Relaxed structures: I4/mmm In(001) on P41212 Ti5Si4(101)

8 cells of In(001) on 1 of Ti5Si4(101), with [100] along [010]; the film is strained by +4.8% and +1.0% in the plane and −5.0% along its normal. The learned potential PET-MAD placed the film on the substrate, for up to three pairs of terminations. DFT then relaxed up to 6 Å on each side of the interface, with the rest of the substrate held and the rest of the film rigid, and the same atoms of each slab alone.

The interface (In40Si32Ti40), relaxed in r2SCAN+rVV10:
112
Lattice="6.6787 0 0 0 13.8591 0 0 0 35.84" pbc="T T F"
Si 1.114 4.258 7.079
Si 2.618 7.827 7.127
Si 5.596 8.911 7.078
Ti 0.228 6.625 7.532
Si 4.546 1.144 7.622
Ti 3.203 5.47 7.752
Si 1.224 11.908 8.109
Ti 5.66 3.372 8.159
Ti 2.386 2.408 8.338
Ti 0.99 9.323 8.371
Ti 5.5 11.181 8.558
Ti 0.006 0.195 8.728
Ti 3.32 13.191 8.866
Ti 4.349 8.358 9.129
Si 2.989 10.679 9.199
Si 5.264 5.718 9.305
Si 2.041 7.149 9.32
Ti 1.142 4.79 9.666
Si 3.617 3.998 9.819
Si 0.362 2.38 10.013
Ti 4.498 1.616 10.219
Si 2.007 0.698 10.421
Si 6.375 9.644 10.514
Si 5.266 13.024 10.502
Ti 0.011 7.093 10.797
Ti 1.014 11.9 10.832
Ti 2.188 9.058 11.083
Ti 5.675 4.03 11.306
Ti 4.312 10.855 11.339
Ti 3.319 6.163 11.376
Si 4.728 8.324 11.74
Ti 2.302 2.998 11.889
Ti 6.654 0.788 11.961
Si 0.937 5.164 12.289
Ti 3.357 13.703 12.451
Si 4.669 2.134 12.715
Si 2.39 11.084 12.847
Si 5.728 12.375 12.791
Si 1.333 7.475 12.922
Ti 0.006 9.763 13.189
Si 4.271 4.443 13.359
Ti 3.323 8.809 13.713
Ti 5.63 6.627 13.775
Si 1.399 1.293 13.892
Ti 6.651 3.441 14.25
Ti 1 12.605 14.249
Ti 2.313 5.59 14.334
Ti 5.55 0.556 14.538
Ti 4.377 11.539 14.831
Ti 3.391 2.481 14.862
Si 1.956 10.429 15.127
Si 3.042 13.814 15.103
Si 5.348 8.927 15.259
Ti 1.14 7.986 15.477
Si 3.681 7.221 15.655
Si 0.228 5.587 15.819
Ti 4.452 4.799 16.012
Si 1.849 3.844 16.216
Si 5.433 2.423 16.338
Si 6.352 12.825 16.342
Ti 1.115 1.232 16.52
Ti 0.058 10.34 16.809
Ti 3.362 9.408 16.999
Ti 2.157 12.293 16.99
Ti 4.353 0.324 17.188
Ti 5.646 7.196 17.314
Ti 2.229 6.094 17.466
Si 4.529 11.632 17.527
Ti 6.554 4.026 17.873
Ti 3.42 3.027 17.991
Si 1.166 8.37 18.025
Si 4.435 5.276 18.581
In 6.535 12.813 19.071
In 2.488 0.361 19.272
In 5.56 9.547 19.366
In 2.115 10.713 19.399
In 5.44 1.704 19.593
In 3.431 7.648 19.562
In 0.341 6.16 19.805
In 1.407 3.087 20.088
In 3.912 4.226 21.115
In 6.218 11.184 21.822
In 0.094 0.567 22.039
In 6.466 7.938 22.033
In 3.391 0.701 22.096
In 2.974 11.062 22.144
In 6.663 4.254 22.349
In 3.16 7.393 22.347
In 1.568 2.373 24.333
In 4.907 2.373 24.333
In 1.568 5.838 24.333
In 4.907 5.838 24.333
In 1.568 9.303 24.333
In 4.907 9.303 24.333
In 1.568 12.768 24.333
In 4.907 12.768 24.333
In 3.238 0.633 26.578
In 6.578 0.633 26.578
In 3.238 4.098 26.578
In 6.578 4.098 26.578
In 3.238 7.563 26.578
In 6.578 7.563 26.578
In 3.238 11.028 26.578
In 6.578 11.028 26.578
In 1.569 2.371 28.843
In 4.909 2.371 28.843
In 1.569 5.835 28.843
In 4.909 5.835 28.843
In 1.569 9.3 28.843
In 4.909 9.3 28.843
In 1.569 12.765 28.843
In 4.909 12.765 28.843

The strained slab of I4/mmm In(001) alone (In40), relaxed in r2SCAN+rVV10:
40
Lattice="6.6787 0 0 0 13.8591 0 0 0 22.4" pbc="T T F"
In 1.479 2.399 6.51
In 4.818 2.399 6.51
In 1.479 5.863 6.51
In 4.818 5.863 6.51
In 1.479 9.328 6.51
In 4.818 9.328 6.51
In 1.479 12.793 6.51
In 4.818 12.793 6.51
In 3.149 0.667 8.84
In 6.488 0.667 8.84
In 3.149 4.131 8.84
In 6.488 4.131 8.84
In 3.149 7.596 8.84
In 6.488 7.596 8.84
In 3.149 11.061 8.84
In 6.488 11.061 8.84
In 1.48 2.396 11.2
In 4.819 2.396 11.2
In 1.48 5.861 11.2
In 4.819 5.861 11.2
In 1.48 9.326 11.2
In 4.819 9.326 11.2
In 1.48 12.79 11.2
In 4.819 12.79 11.2
In 3.15 0.656 13.444
In 6.49 0.656 13.444
In 3.15 4.121 13.444
In 6.49 4.121 13.444
In 3.15 7.586 13.444
In 6.49 7.586 13.444
In 3.15 11.05 13.444
In 6.49 11.05 13.444
In 1.481 2.393 15.709
In 4.82 2.393 15.709
In 1.481 5.858 15.709
In 4.82 5.858 15.709
In 1.481 9.323 15.709
In 4.82 9.323 15.709
In 1.481 12.788 15.709
In 4.82 12.788 15.709

The interface (In40Si32Ti40), relaxed in r2SCAN+rVV10:
112
Lattice="6.6787 0 0 0 13.8591 0 0 0 35.84" pbc="T T F"
Si 1.138 4.2 7.024
Si 2.542 7.801 7.062
Ti 0.321 6.521 7.532
Si 4.566 1.106 7.58
Ti 3.208 5.46 7.707
Si 1.218 11.858 8.018
Ti 5.665 3.349 8.111
Ti 2.406 2.374 8.299
Ti 0.951 9.276 8.387
Ti 5.502 11.253 8.607
Ti 0.031 0.172 8.695
Ti 3.312 13.178 8.833
Ti 4.401 8.359 9.01
Si 3.001 10.642 9.09
Si 5.266 5.71 9.24
Si 2.084 7.143 9.29
Ti 1.156 4.778 9.618
Si 3.629 3.985 9.767
Si 0.371 2.37 9.966
Ti 4.504 1.612 10.172
Si 2.013 0.69 10.386
Si 6.355 9.643 10.459
Si 5.264 13.045 10.478
Ti 0.021 7.099 10.714
Ti 1.006 11.896 10.768
Ti 2.192 9.061 11.019
Ti 5.682 4.028 11.255
Ti 3.335 6.151 11.326
Ti 4.3 10.866 11.271
Si 4.716 8.325 11.658
Ti 2.303 2.999 11.838
Ti 6.656 0.789 11.916
Si 0.938 5.167 12.235
Ti 3.363 13.701 12.408
Si 4.669 2.134 12.661
Si 5.728 12.375 12.737
Si 2.388 11.074 12.778
Si 1.33 7.456 12.854
Ti 0.007 9.746 13.122
Si 4.287 4.442 13.314
Ti 3.322 8.79 13.643
Ti 5.644 6.619 13.731
Si 1.407 1.286 13.832
Ti 0 3.447 14.219
Ti 0.968 12.588 14.23
Ti 2.32 5.579 14.29
Ti 5.551 0.542 14.492
Ti 3.403 2.482 14.81
Ti 4.38 11.536 14.77
Si 1.968 10.409 15.046
Si 3.035 13.803 15.014
Si 5.344 8.923 15.187
Ti 1.146 7.98 15.407
Si 3.678 7.224 15.61
Si 0.256 5.59 15.791
Ti 4.479 4.805 15.98
Si 1.907 3.842 16.216
Si 5.45 2.433 16.263
Ti 1.107 1.234 16.442
Si 6.368 12.846 16.425
Ti 0.061 10.344 16.697
Ti 3.383 9.443 16.946
Ti 2.182 12.25 16.885
Ti 4.252 0.323 17.13
Ti 5.641 7.223 17.259
Ti 2.257 6.098 17.466
Si 4.591 11.675 17.497
Ti 6.632 4.08 17.888
Si 1.184 8.392 17.932
Ti 3.608 2.99 17.976
Si 6.023 1.634 18.451
Si 4.473 5.285 18.566
In 1.948 0.544 19.057
In 5.493 9.639 19.225
In 1.753 10.851 19.258
In 3.367 7.7 19.61
In 0.163 6.511 19.778
In 4.695 13.451 19.899
In 2.012 4.135 19.979
In 5.626 3.275 20.659
In 6.247 11.432 21.553
In 0.343 0.642 21.681
In 3.203 1.884 21.778
In 2.731 12.092 21.806
In 1.042 8.598 21.937
In 4.066 5.575 22.054
In 4.277 8.882 22.213
In 0.784 5.27 22.423
In 2.559 0.178 24.404
In 5.898 0.178 24.404
In 2.559 3.643 24.404
In 5.898 3.643 24.404
In 2.559 7.108 24.404
In 5.898 7.108 24.404
In 2.559 10.573 24.404
In 5.898 10.573 24.404
In 0.89 1.903 26.649
In 4.23 1.903 26.649
In 0.89 5.368 26.649
In 4.23 5.368 26.649
In 0.89 8.833 26.649
In 4.23 8.833 26.649
In 0.89 12.298 26.649
In 4.23 12.298 26.649
In 2.56 0.175 28.914
In 5.9 0.175 28.914
In 2.56 3.64 28.914
In 5.9 3.64 28.914
In 2.56 7.105 28.914
In 5.9 7.105 28.914
In 2.56 10.57 28.914
In 5.9 10.57 28.914

The interface (In40Si32Ti40), relaxed in r2SCAN+rVV10:
112
Lattice="6.6787 0 0 0 13.8591 0 0 0 35.84" pbc="T T F"
Si 1.12 1.058 6.923
Si 4.56 11.765 7.514
Ti 0.148 3.293 7.567
Ti 3.195 2.244 7.684
Si 1.228 8.623 7.934
Ti 5.639 0.167 8.046
Ti 2.4 13.044 8.211
Ti 0.874 6.043 8.332
Ti 5.518 8.002 8.542
Ti 0.031 10.812 8.613
Ti 3.32 9.952 8.759
Ti 4.515 5.131 9.012
Si 3.018 7.373 8.957
Si 2.105 3.982 9.085
Si 5.223 2.482 9.262
Ti 1.149 1.584 9.541
Si 3.61 0.764 9.713
Si 0.366 13.016 9.881
Ti 4.5 12.253 10.101
Si 2.013 11.335 10.3
Si 6.374 6.437 10.428
Si 5.272 9.823 10.402
Ti 0.054 3.893 10.632
Ti 1.02 8.681 10.685
Ti 2.206 5.833 10.937
Ti 5.685 0.795 11.198
Ti 3.308 2.953 11.236
Ti 4.293 7.644 11.189
Si 4.734 5.101 11.611
Ti 6.66 11.434 11.839
Ti 2.297 13.638 11.773
Si 0.937 1.951 12.166
Ti 3.362 10.48 12.33
Si 4.669 12.774 12.593
Si 2.388 7.855 12.71
Si 5.728 9.156 12.669
Si 1.33 4.238 12.786
Ti 0.021 6.535 13.073
Si 4.272 1.225 13.236
Ti 3.316 5.575 13.572
Ti 5.634 3.403 13.653
Si 1.398 11.925 13.781
Ti 6.655 0.232 14.134
Ti 1.002 9.377 14.13
Ti 2.305 2.357 14.215
Ti 5.553 11.187 14.425
Ti 4.36 8.315 14.656
Ti 3.388 13.127 14.735
Si 1.968 7.208 14.994
Si 3.034 10.591 14.984
Si 5.326 5.701 15.114
Ti 1.129 4.767 15.331
Si 3.659 3.994 15.528
Si 0.232 2.38 15.699
Ti 4.449 1.591 15.892
Si 1.856 0.62 16.123
Si 6.371 9.557 16.233
Si 5.422 13.099 16.192
Ti 1.056 11.858 16.446
Ti 0.071 7.079 16.643
Ti 3.335 6.163 16.876
Ti 2.187 9.068 16.957
Ti 4.364 10.906 17.081
Ti 5.614 3.992 17.177
Si 4.591 8.345 17.286
Ti 2.218 2.881 17.393
Ti 6.597 0.925 17.811
Si 1.141 5.133 17.865
Ti 3.5 13.634 17.893
Si 5.877 12.473 18.413
Si 4.416 2.078 18.461
Si 2.408 11.441 18.607
In 0.147 10.007 19.03
In 5.441 6.413 19.143
In 1.751 7.402 19.349
In 3.377 4.406 19.576
In 0.136 3.306 19.752
In 3.917 9.524 19.779
In 1.878 0.903 19.96
In 5.064 0.079 20.52
In 2.668 12.085 21.416
In 6.127 8.162 21.707
In 5.302 5.013 21.911
In 1.773 5.524 21.86
In 6.243 11.443 21.904
In 6.44 1.854 22.378
In 3.068 1.996 22.396
In 2.789 8.764 22.368
In 1.256 0.162 24.453
In 4.595 0.162 24.453
In 1.256 3.627 24.453
In 4.595 3.627 24.453
In 1.256 7.092 24.453
In 4.595 7.092 24.453
In 1.256 10.557 24.453
In 4.595 10.557 24.453
In 2.926 1.887 26.698
In 6.266 1.887 26.698
In 2.926 5.352 26.698
In 6.266 5.352 26.698
In 2.926 8.817 26.698
In 6.266 8.817 26.698
In 2.926 12.281 26.698
In 6.266 12.281 26.698
In 1.257 0.16 28.963
In 4.596 0.16 28.963
In 1.257 3.624 28.963
In 4.596 3.624 28.963
In 1.257 7.089 28.963
In 4.596 7.089 28.963
In 1.257 10.554 28.963
In 4.596 10.554 28.963
